Relaxed structures from a DFT study of Nb on Ru's site at the basal ⟨a⟩ edge dislocation in Ru (P63/mmc)

They can include metastable forms and reference structures, such as a clean host or a free molecule. Learned potentials proposed many of the starting structures, and made any amorphous part.

The defect in the dipole's cell (NbRu743), relaxed in PBEsol with the first 500 atoms held:
744
Lattice="41.8698 0 0 0.0729 25.5336 2.3305 0 0 9.3219" pbc="T T T"
Ru 9.901 5.577 0.554
Ru 4.471 1.298 0.74
Ru 15.733 1.311 0.733
Ru 7.262 1.406 0.698
Ru 10.095 1.443 0.69
Ru 12.938 1.419 0.696
Ru 4.173 5.471 0.749
Ru 16.022 5.474 0.738
Ru 7.103 5.578 0.681
Ru 13.245 5.621 0.669
Ru 26.88 0.746 0.822
Ru 29.653 0.678 0.839
Ru 32.44 0.684 0.839
Ru 35.215 0.752 0.82
Ru 24.102 0.865 0.804
Ru 37.989 0.869 0.803
Ru 21.319 1.009 0.784
Ru 40.768 1.008 0.784
Ru 1.676 1.15 0.764
Ru 18.534 1.159 0.763
Ru 29.698 4.915 0.788
Ru 32.416 4.92 0.789
Ru 26.981 4.971 0.786
Ru 35.134 4.976 0.785
Ru 24.264 5.072 0.781
Ru 37.849 5.077 0.781
Ru 21.541 5.201 0.775
Ru 40.57 5.202 0.775
Ru 1.43 5.335 0.768
Ru 18.815 5.339 0.767
Ru 8.628 3.496 1.405
Ru 11.547 3.532 1.365
Ru 0.19 3.17 1.537
Ru 20.036 3.173 1.536
Ru 2.963 3.311 1.514
Ru 17.249 3.324 1.504
Ru 5.788 3.47 1.456
Ru 14.428 3.473 1.461
Ru 36.436 7.144 1.549
Ru 38.963 11.541 1.546
Ru 28.304 2.821 1.577
Ru 31.051 2.791 1.58
Ru 33.801 2.825 1.576
Ru 25.554 2.906 1.566
Ru 36.548 2.911 1.566
Ru 22.799 3.031 1.552
Ru 39.3 3.033 1.553
Ru 39.115 7.257 1.551
Ru 20.35 7.39 1.56
Ru 41.782 7.389 1.557
Ru 2.553 7.53 1.575
Ru 17.712 7.539 1.58
Ru 5.15 7.698 1.622
Ru 15.136 7.723 1.636
Ru 41.578 11.687 1.561
Ru 2.316 11.837 1.58
Ru 17.971 11.848 1.583
Ru 4.92 11.984 1.602
Ru 15.368 11.998 1.605
Ru 7.533 12.089 1.621
Ru 10.146 12.115 1.636
Ru 12.755 12.094 1.623
Ru 41.43 16 1.55
Ru 2.19 16.139 1.56
Ru 4.835 16.262 1.568
Ru 7.493 16.35 1.574
Ru 15.468 16.273 1.569
Ru 10.153 16.38 1.577
Ru 12.812 16.356 1.575
Ru 7.663 7.888 1.708
Ru 12.62 7.874 1.74
Ru 10.159 7.818 1.769
Ru 11.422 5.6 2.842
Ru 8.68 5.588 2.918
Ru 8.665 1.425 3.028
Ru 11.523 1.447 3.008
Ru 14.332 1.374 3.049
Ru 5.598 5.536 3.048
Ru 25.491 0.802 3.143
Ru 36.601 0.806 3.144
Ru 22.711 0.936 3.125
Ru 39.378 0.937 3.123
Ru 0.287 1.079 3.105
Ru 19.927 1.083 3.104
Ru 3.072 1.224 3.084
Ru 17.135 1.235 3.081
Ru 5.876 1.366 3.051
Ru 31.057 4.91 3.119
Ru 33.775 4.941 3.117
Ru 25.622 5.018 3.114
Ru 36.492 5.023 3.114
Ru 22.904 5.135 3.109
Ru 39.209 5.138 3.109
Ru 0.062 5.268 3.103
Ru 20.179 5.269 3.102
Ru 2.804 5.402 3.094
Ru 17.424 5.408 3.087
Ru 14.637 5.551 3.055
Ru 39.031 9.393 3.096
Ru 41.662 9.532 3.106
Ru 2.405 9.682 3.123
Ru 17.877 9.694 3.126
Ru 41.514 13.845 3.095
Ru 2.259 13.991 3.11
Ru 4.883 14.128 3.126
Ru 15.413 14.139 3.127
Ru 7.516 14.218 3.138
Ru 12.781 14.225 3.141
Ru 10.149 14.255 3.145
Ru 41.309 18.143 3.099
Ru 2.106 18.274 3.105
Ru 18.208 18.285 3.106
Ru 4.784 18.389 3.108
Ru 15.529 18.399 3.109
Ru 7.47 18.469 3.11
Ru 10.157 18.503 3.111
Ru 12.845 18.476 3.11
Ru 38.25 22.219 3.148
Ru 41.029 22.362 3.119
Ru 1.918 22.499 3.104
Ru 18.419 22.509 3.104
Ru 4.67 22.621 3.091
Ru 15.664 22.633 3.09
Ru 7.418 22.709 3.08
Ru 10.166 22.745 3.076
Ru 12.916 22.717 3.08
Ru 28.269 0.706 3.165
Ru 31.045 0.668 3.172
Ru 33.83 0.711 3.159
Ru 4.992 9.849 3.151
Ru 15.295 9.866 3.158
Ru 7.577 9.971 3.202
Ru 10.145 9.992 3.228
Ru 12.716 9.982 3.209
Ru 10.095 3.496 3.707
Ru 12.965 3.523 3.729
Ru 4.374 3.387 3.818
Ru 15.847 3.402 3.819
Ru 7.219 3.535 3.766
Ru 6.004 24.78 3.836
Ru 14.339 24.794 3.835
Ru 8.776 24.852 3.818
Ru 11.563 24.857 3.816
Ru 29.679 2.797 3.911
Ru 32.426 2.8 3.909
Ru 26.929 2.857 3.902
Ru 35.174 2.863 3.902
Ru 24.178 2.965 3.89
Ru 37.924 2.969 3.89
Ru 21.42 3.101 3.875
Ru 40.679 3.101 3.876
Ru 1.574 3.241 3.858
Ru 18.645 3.248 3.851
Ru 35.094 7.098 3.878
Ru 37.776 7.198 3.88
Ru 21.679 7.32 3.885
Ru 40.451 7.322 3.884
Ru 1.236 7.458 3.894
Ru 19.028 7.463 3.896
Ru 3.858 7.61 3.922
Ru 16.419 7.627 3.931
Ru 40.271 11.614 3.884
Ru 1.012 11.762 3.901
Ru 3.618 11.914 3.922
Ru 16.671 11.926 3.925
Ru 6.225 12.043 3.942
Ru 14.065 12.057 3.946
Ru 40.121 15.926 3.873
Ru 0.873 16.07 3.886
Ru 3.511 16.205 3.895
Ru 16.792 16.215 3.895
Ru 6.163 16.311 3.901
Ru 14.141 16.321 3.902
Ru 8.823 16.374 3.906
Ru 11.482 16.376 3.906
Ru 39.795 20.197 3.889
Ru 0.649 20.329 3.881
Ru 3.369 20.455 3.876
Ru 16.955 20.466 3.876
Ru 6.086 20.557 3.871
Ru 8.803 20.618 3.868
Ru 11.521 20.618 3.868
Ru 14.239 20.567 3.871
Ru 36.747 24.236 3.919
Ru 39.541 24.381 3.892
Ru 0.451 24.524 3.873
Ru 19.899 24.53 3.872
Ru 3.228 24.663 3.855
Ru 17.116 24.674 3.852
Ru 6.408 7.809 3.983
Ru 13.884 7.835 4.021
Ru 8.841 12.116 3.961
Ru 11.449 12.112 3.962
Ru 8.9 7.882 4.086
Ru 11.399 7.853 4.086
Ru 10.269 5.571 5.209
Ru 13.051 5.58 5.301
Ru 21.319 1.009 5.445
Ru 40.768 1.008 5.445
Ru 1.677 1.151 5.426
Ru 18.533 1.158 5.423
Ru 4.471 1.296 5.399
Ru 15.732 1.314 5.398
Ru 7.263 1.408 5.362
Ru 10.099 1.441 5.35
Ru 12.938 1.415 5.354
Ru 29.699 4.918 5.45
Ru 32.417 4.917 5.449
Ru 26.981 4.971 5.446
Ru 35.133 4.976 5.447
Ru 24.264 5.072 5.442
Ru 37.85 5.078 5.442
Ru 21.542 5.2 5.436
Ru 40.57 5.203 5.437
Ru 1.424 5.335 5.429
Ru 18.805 5.34 5.428
Ru 4.2 5.466 5.408
Ru 16.055 5.485 5.403
Ru 6.974 5.611 5.356
Ru 37.711 9.328 5.423
Ru 40.349 9.462 5.431
Ru 1.101 9.605 5.444
Ru 19.177 9.613 5.447
Ru 40.21 13.77 5.416
Ru 0.951 13.918 5.433
Ru 3.57 14.062 5.449
Ru 39.986 18.074 5.423
Ru 0.77 18.21 5.434
Ru 3.444 18.335 5.437
Ru 16.87 18.346 5.438
Ru 6.126 18.435 5.439
Ru 14.188 18.442 5.44
Ru 8.813 18.493 5.441
Ru 11.502 18.498 5.441
Ru 0.54 22.431 5.442
Ru 19.799 22.439 5.442
Ru 3.295 22.563 5.428
Ru 17.041 22.574 5.428
Ru 6.044 22.671 5.416
Ru 8.793 22.734 5.408
Ru 11.54 22.739 5.406
Ru 14.29 22.681 5.415
Ru 26.879 0.745 5.482
Ru 29.655 0.68 5.501
Ru 32.442 0.682 5.499
Ru 35.215 0.753 5.481
Ru 24.102 0.865 5.465
Ru 37.99 0.869 5.463
Ru 3.703 9.761 5.466
Ru 16.585 9.782 5.469
Ru 6.28 9.925 5.505
Ru 14.003 9.938 5.516
Ru 16.725 14.076 5.45
Ru 6.198 14.183 5.463
Ru 8.833 14.246 5.474
Ru 14.098 14.19 5.466
Ru 11.465 14.251 5.474
Ru 39.644 22.291 5.46
Ru 8.864 9.995 5.552
Ru 11.425 9.997 5.553
Ru 8.654 3.524 6.037
Ru 5.778 3.46 6.131
Ru 11.563 3.492 6.06
Ru 14.411 3.491 6.104
Ru 10.173 24.868 6.145
Ru 28.303 2.821 6.237
Ru 31.052 2.791 6.241
Ru 33.8 2.825 6.238
Ru 25.555 2.905 6.227
Ru 36.549 2.911 6.227
Ru 22.8 3.03 6.213
Ru 39.301 3.033 6.214
Ru 0.189 3.17 6.199
Ru 20.034 3.174 6.195
Ru 2.968 3.313 6.171
Ru 17.253 3.323 6.17
Ru 36.436 7.144 6.209
Ru 39.115 7.258 6.212
Ru 20.35 7.39 6.219
Ru 41.782 7.389 6.219
Ru 2.556 7.528 6.234
Ru 17.717 7.541 6.242
Ru 38.963 11.541 6.207
Ru 41.578 11.687 6.222
Ru 2.316 11.837 6.241
Ru 17.971 11.849 6.244
Ru 41.43 15.999 6.211
Ru 2.19 16.139 6.221
Ru 4.835 16.262 6.229
Ru 7.493 16.349 6.235
Ru 15.468 16.273 6.23
Ru 10.152 16.38 6.238
Ru 12.812 16.356 6.235
Ru 38.414 20.13 6.224
Ru 41.158 20.264 6.215
Ru 2.01 20.394 6.209
Ru 18.316 20.404 6.209
Ru 4.727 20.509 6.204
Ru 15.597 20.52 6.204
Ru 7.445 20.594 6.2
Ru 10.162 20.626 6.198
Ru 12.879 20.6 6.2
Ru 38.146 24.308 6.234
Ru 21.291 24.456 6.213
Ru 40.931 24.453 6.213
Ru 1.84 24.595 6.194
Ru 18.507 24.604 6.193
Ru 4.617 24.726 6.174
Ru 15.727 24.736 6.174
Ru 7.388 24.823 6.159
Ru 12.949 24.831 6.153
Ru 5.148 7.696 6.282
Ru 15.139 7.734 6.302
Ru 4.92 11.984 6.263
Ru 15.369 11.998 6.266
Ru 7.533 12.088 6.28
Ru 10.145 12.115 6.297
Ru 12.755 12.094 6.286
Ru 35.341 24.166 6.268
Ru 10.139 7.82 6.431
Ru 7.669 7.877 6.381
Ru 12.633 7.89 6.387
Ru 8.727 5.606 7.514
Ru 11.46 5.591 7.553
Ru 3.073 1.223 7.745
Ru 17.135 1.237 7.741
Ru 5.872 1.363 7.715
Ru 8.673 1.441 7.674
Ru 11.529 1.432 7.689
Ru 14.325 1.382 7.705
Ru 5.578 5.539 7.727
Ru 14.614 5.551 7.693
Ru 7.418 22.709 7.742
Ru 10.167 22.744 7.737
Ru 12.915 22.716 7.74
Ru 28.265 0.705 7.822
Ru 31.051 0.667 7.833
Ru 33.826 0.711 7.824
Ru 25.493 0.8 7.807
Ru 36.601 0.808 7.803
Ru 22.712 0.935 7.785
Ru 39.378 0.937 7.785
Ru 0.286 1.079 7.766
Ru 19.926 1.083 7.765
Ru 31.057 4.91 7.78
Ru 33.775 4.941 7.779
Ru 25.622 5.018 7.775
Ru 36.492 5.023 7.775
Ru 22.904 5.135 7.77
Ru 39.209 5.138 7.77
Ru 0.06 5.268 7.764
Ru 20.178 5.269 7.763
Ru 2.807 5.401 7.752
Ru 17.427 5.41 7.752
Ru 39.031 9.393 7.757
Ru 41.662 9.532 7.768
Ru 2.405 9.682 7.783
Ru 17.878 9.694 7.788
Ru 4.992 9.846 7.812
Ru 15.296 9.871 7.82
Ru 41.515 13.844 7.756
Ru 2.259 13.991 7.771
Ru 4.883 14.127 7.786
Ru 15.413 14.14 7.789
Ru 7.516 14.219 7.8
Ru 12.781 14.225 7.801
Ru 10.149 14.255 7.806
Ru 41.309 18.143 7.761
Ru 2.105 18.275 7.767
Ru 18.207 18.285 7.767
Ru 4.785 18.389 7.769
Ru 15.53 18.399 7.77
Ru 7.469 18.47 7.771
Ru 10.158 18.503 7.772
Ru 12.845 18.476 7.771
Ru 38.255 22.221 7.804
Ru 41.028 22.362 7.781
Ru 1.919 22.499 7.765
Ru 18.419 22.508 7.765
Ru 4.671 22.622 7.751
Ru 15.664 22.633 7.752
Ru 7.572 9.978 7.861
Ru 10.147 9.992 7.889
Ru 12.711 9.979 7.872
Ru 7.233 3.523 8.403
Ru 10.09 3.501 8.373
Ru 12.978 3.547 8.415
Ru 21.419 3.101 8.536
Ru 40.678 3.101 8.538
Ru 1.576 3.241 8.517
Ru 18.647 3.249 8.515
Ru 4.365 3.387 8.488
Ru 15.836 3.402 8.469
Ru 35.094 7.1 8.539
Ru 37.776 7.197 8.541
Ru 21.679 7.32 8.545
Ru 40.451 7.322 8.545
Ru 40.271 11.614 8.545
Ru 40.12 15.926 8.534
Ru 0.873 16.071 8.547
Ru 39.789 20.197 8.549
Ru 0.649 20.33 8.542
Ru 3.37 20.455 8.537
Ru 16.956 20.466 8.537
Ru 6.086 20.557 8.532
Ru 8.803 20.615 8.529
Ru 11.521 20.622 8.529
Ru 14.238 20.566 8.532
Ru 0.45 24.524 8.534
Ru 19.899 24.531 8.533
Ru 3.229 24.663 8.515
Ru 17.116 24.675 8.513
Ru 6.003 24.781 8.498
Ru 8.778 24.85 8.479
Ru 14.338 24.793 8.495
Ru 11.565 24.858 8.479
Ru 29.678 2.797 8.571
Ru 32.425 2.8 8.572
Ru 26.929 2.857 8.563
Ru 35.175 2.863 8.563
Ru 24.178 2.964 8.551
Ru 37.923 2.969 8.551
Ru 1.237 7.458 8.554
Ru 19.03 7.463 8.559
Ru 3.858 7.607 8.583
Ru 16.42 7.631 8.595
Ru 1.012 11.762 8.562
Ru 3.618 11.912 8.583
Ru 16.671 11.928 8.587
Ru 6.224 12.047 8.604
Ru 8.841 12.112 8.62
Ru 11.449 12.118 8.625
Ru 14.064 12.053 8.607
Ru 3.511 16.204 8.556
Ru 16.792 16.216 8.557
Ru 6.163 16.312 8.562
Ru 14.141 16.32 8.564
Ru 8.823 16.373 8.567
Ru 11.483 16.377 8.567
Ru 36.747 24.234 8.578
Ru 39.541 24.382 8.554
Ru 6.411 7.811 8.66
Ru 13.888 7.837 8.66
Ru 8.905 7.877 8.739
Ru 11.405 7.865 8.753
Ru 37.71 9.328 10.084
Ru 40.349 9.461 10.092
Ru 1.102 9.605 10.105
Ru 19.177 9.613 10.107
Ru 3.701 9.763 10.126
Ru 16.581 9.779 10.133
Ru 40.21 13.77 10.077
Ru 0.951 13.918 10.094
Ru 3.57 14.063 10.11
Ru 16.725 14.075 10.112
Ru 6.198 14.181 10.124
Ru 8.833 14.248 10.134
Ru 11.465 14.249 10.136
Ru 14.098 14.192 10.126
Ru 39.985 18.074 10.086
Ru 0.77 18.21 10.094
Ru 3.444 18.335 10.098
Ru 16.87 18.346 10.099
Ru 6.126 18.434 10.101
Ru 14.188 18.444 10.101
Ru 8.813 18.495 10.102
Ru 11.502 18.497 10.102
Ru 39.642 22.291 10.123
Ru 0.54 22.431 10.102
Ru 19.8 22.439 10.104
Ru 3.295 22.563 10.089
Ru 17.041 22.575 10.089
Ru 6.044 22.671 10.077
Ru 8.793 22.735 10.068
Ru 11.541 22.739 10.069
Ru 14.289 22.68 10.076
Ru 6.283 9.923 10.167
Ru 14.004 9.938 10.177
Ru 8.863 10.001 10.21
Ru 11.424 9.991 10.218
Ru 4.617 24.724 10.837
Ru 15.725 24.739 10.833
Ru 7.392 24.823 10.816
Ru 12.953 24.833 10.817
Ru 10.167 24.869 10.807
Ru 38.411 20.131 10.888
Ru 41.159 20.264 10.876
Ru 2.01 20.394 10.87
Ru 18.316 20.404 10.87
Ru 4.728 20.509 10.865
Ru 15.597 20.52 10.865
Ru 7.445 20.593 10.861
Ru 10.162 20.626 10.859
Ru 12.88 20.6 10.861
Ru 35.346 24.169 10.926
Ru 38.145 24.309 10.896
Ru 21.292 24.456 10.874
Ru 40.932 24.453 10.874
Ru 1.84 24.595 10.855
Ru 18.506 24.604 10.854
Ru 31.084 15.551 1.426
Ru 31.063 7.031 1.546
Ru 25.69 7.137 1.548
Ru 28.375 7.064 1.545
Ru 33.751 7.065 1.546
Ru 28.439 11.32 1.513
Ru 31.077 11.271 1.516
Ru 33.708 11.314 1.516
Ru 25.802 11.385 1.533
Ru 36.339 11.406 1.53
Ru 23.182 11.532 1.544
Nb 28.507 15.575 1.45
Ru 33.656 15.558 1.451
Ru 25.899 15.664 1.498
Ru 36.227 15.686 1.502
Ru 23.331 15.84 1.525
Ru 38.819 15.85 1.534
Ru 20.737 16.002 1.548
Ru 23.012 7.252 1.551
Ru 20.574 11.689 1.562
Ru 18.108 16.15 1.561
Ru 28.569 17.709 2.935
Ru 31.071 17.693 2.891
Ru 33.549 17.661 2.928
Ru 28.462 13.421 3.048
Ru 31.069 13.426 3.013
Ru 33.688 13.447 3.034
Ru 25.855 13.537 3.047
Ru 26.067 17.784 2.997
Ru 36.072 17.837 3.033
Ru 28.34 4.936 3.117
Ru 28.409 9.181 3.08
Ru 31.068 9.155 3.078
Ru 33.729 9.185 3.082
Ru 25.753 9.263 3.087
Ru 36.386 9.271 3.088
Ru 23.108 9.386 3.095
Ru 20.482 9.533 3.107
Ru 36.301 13.548 3.052
Ru 23.246 13.686 3.07
Ru 38.906 13.695 3.076
Ru 20.643 13.845 3.093
Ru 18.033 14.001 3.111
Ru 23.498 17.996 3.073
Ru 38.665 18.003 3.082
Ru 20.868 18.149 3.098
Ru 21.187 22.364 3.124
Ru 26.824 22.044 3.228
Ru 35.44 22.074 3.19
Ru 23.97 22.213 3.151
Ru 32.567 22.009 3.281
Ru 29.681 22.066 3.268
Ru 29.763 11.277 3.843
Ru 32.388 11.291 3.841
Ru 32.359 15.543 3.762
Ru 27.201 15.604 3.813
Ru 29.803 15.552 3.779
Ru 34.942 15.609 3.811
Ru 24.628 15.749 3.848
Ru 37.519 15.771 3.849
Ru 29.72 7.036 3.875
Ru 32.407 7.041 3.876
Ru 27.032 7.092 3.876
Ru 24.351 7.191 3.879
Ru 27.117 11.337 3.852
Ru 35.023 11.351 3.853
Ru 24.494 11.46 3.865
Ru 37.652 11.47 3.868
Ru 21.879 11.611 3.882
Ru 19.271 11.768 3.903
Ru 22.038 15.924 3.871
Ru 19.424 16.078 3.885
Ru 25.17 20.049 3.916
Ru 37.019 20.067 3.91
Ru 22.42 20.199 3.891
Ru 19.678 20.339 3.882
Ru 25.488 24.222 3.923
Ru 22.686 24.38 3.896
Ru 34.239 19.923 3.966
Ru 28.281 24.125 3.968
Ru 31.13 24.103 3.97
Ru 33.955 24.125 3.957
Ru 28.248 19.982 4.074
Ru 30.978 19.968 4.106
Ru 29.821 17.69 5.236
Ru 32.325 17.663 5.215
Ru 27.334 17.71 5.282
Ru 34.816 17.722 5.332
Ru 27.079 9.211 5.415
Ru 29.739 9.157 5.41
Ru 32.4 9.16 5.41
Ru 35.058 9.223 5.415
Ru 24.427 9.32 5.421
Ru 21.793 9.459 5.43
Ru 29.774 13.425 5.353
Ru 32.381 13.421 5.352
Ru 27.154 13.477 5.371
Ru 34.997 13.49 5.374
Ru 24.546 13.608 5.39
Ru 37.604 13.618 5.394
Ru 21.945 13.766 5.413
Ru 19.339 13.924 5.433
Ru 24.795 17.909 5.38
Ru 37.364 17.922 5.392
Ru 22.189 18.075 5.42
Ru 19.54 18.219 5.432
Ru 25.375 22.134 5.503
Ru 36.844 22.145 5.5
Ru 22.576 22.289 5.469
Ru 28.251 22.032 5.604
Ru 31.129 22.046 5.609
Ru 33.998 21.999 5.556
Ru 31.081 15.546 6.086
Ru 28.503 15.554 6.103
Ru 33.648 15.564 6.111
Ru 31.064 7.031 6.206
Ru 25.69 7.137 6.208
Ru 28.375 7.058 6.207
Ru 33.751 7.064 6.207
Ru 23.012 7.252 6.211
Ru 28.44 11.309 6.174
Ru 31.074 11.278 6.169
Ru 33.706 11.317 6.177
Ru 25.806 11.394 6.186
Ru 36.339 11.405 6.191
Ru 23.185 11.534 6.205
Ru 20.574 11.689 6.223
Ru 25.915 15.669 6.155
Ru 36.231 15.683 6.164
Ru 23.335 15.841 6.188
Ru 38.817 15.85 6.194
Ru 20.734 16.003 6.209
Ru 18.11 16.149 6.222
Ru 23.801 20.129 6.234
Ru 21.04 20.27 6.216
Ru 24.085 24.302 6.239
Ru 26.58 19.989 6.275
Ru 35.623 19.996 6.271
Ru 29.701 24.095 6.313
Ru 32.554 24.112 6.291
Ru 26.881 24.169 6.273
Ru 32.524 19.949 6.411
Ru 29.792 19.956 6.46
Ru 31.064 17.725 7.532
Ru 33.561 17.648 7.605
Ru 28.582 17.661 7.579
Ru 28.409 9.181 7.742
Ru 31.071 9.152 7.737
Ru 33.728 9.184 7.743
Ru 25.75 9.258 7.746
Ru 36.386 9.271 7.749
Ru 28.467 13.445 7.695
Ru 31.075 13.417 7.679
Ru 33.688 13.446 7.694
Ru 25.849 13.532 7.709
Ru 36.302 13.548 7.713
Ru 23.247 13.685 7.732
Ru 38.906 13.695 7.737
Ru 26.067 17.806 7.676
Ru 36.074 17.832 7.691
Ru 23.502 17.998 7.733
Ru 38.669 18.001 7.742
Ru 28.34 4.936 7.778
Ru 23.108 9.386 7.755
Ru 20.482 9.534 7.768
Ru 20.643 13.846 7.753
Ru 18.033 14.002 7.772
Ru 20.867 18.149 7.756
Ru 23.976 22.212 7.82
Ru 21.183 22.366 7.783
Ru 32.59 22.044 7.916
Ru 26.794 22.068 7.862
Ru 35.43 22.063 7.862
Ru 29.686 22.012 7.957
Ru 32.356 15.536 8.424
Ru 27.208 15.603 8.432
Ru 29.799 15.556 8.4
Ru 29.718 7.036 8.536
Ru 32.407 7.038 8.537
Ru 27.033 7.091 8.537
Ru 24.35 7.189 8.54
Ru 27.125 11.334 8.5
Ru 29.755 11.275 8.492
Ru 32.388 11.289 8.502
Ru 35.023 11.352 8.514
Ru 24.495 11.458 8.526
Ru 37.652 11.469 8.529
Ru 21.879 11.61 8.544
Ru 34.94 15.61 8.469
Ru 24.634 15.753 8.502
Ru 37.521 15.768 8.512
Ru 22.038 15.924 8.53
Ru 19.425 16.078 8.546
Ru 19.679 20.338 8.543
Ru 19.272 11.768 8.564
Ru 34.111 19.959 8.639
Ru 25.212 20.064 8.587
Ru 37.045 20.061 8.569
Ru 22.407 20.199 8.551
Ru 28.283 24.123 8.622
Ru 31.127 24.095 8.632
Ru 33.958 24.13 8.621
Ru 25.486 24.228 8.59
Ru 22.686 24.378 8.556
Ru 28.021 19.941 8.654
Ru 31.312 19.958 8.764
Ru 29.835 17.784 9.83
Ru 32.315 17.656 9.9
Ru 29.783 13.385 10.001
Ru 32.382 13.422 10.017
Ru 27.146 13.451 10.024
Ru 35 13.486 10.033
Ru 24.544 13.601 10.049
Ru 27.323 17.721 9.955
Ru 34.811 17.725 9.972
Ru 24.789 17.901 10.033
Ru 27.08 9.216 10.074
Ru 29.738 9.159 10.07
Ru 32.4 9.159 10.07
Ru 35.058 9.221 10.076
Ru 24.426 9.316 10.08
Ru 21.792 9.458 10.092
Ru 37.604 13.62 10.057
Ru 21.942 13.767 10.073
Ru 19.339 13.925 10.094
Ru 37.363 17.924 10.056
Ru 22.185 18.076 10.078
Ru 19.54 18.218 10.095
Ru 22.573 22.289 10.126
Ru 28.245 22.006 10.232
Ru 33.986 22.014 10.237
Ru 25.389 22.133 10.18
Ru 36.851 22.144 10.154
Ru 31.129 22.038 10.271
Ru 35.627 19.997 10.915
Ru 23.794 20.127 10.89
Ru 21.044 20.27 10.877
Ru 26.893 24.157 10.94
Ru 24.084 24.3 10.901
Ru 26.639 19.998 10.964
Ru 29.692 24.109 10.952
Ru 32.547 24.096 10.967
Ru 32.529 19.937 11.107
Ru 29.703 19.962 11.115
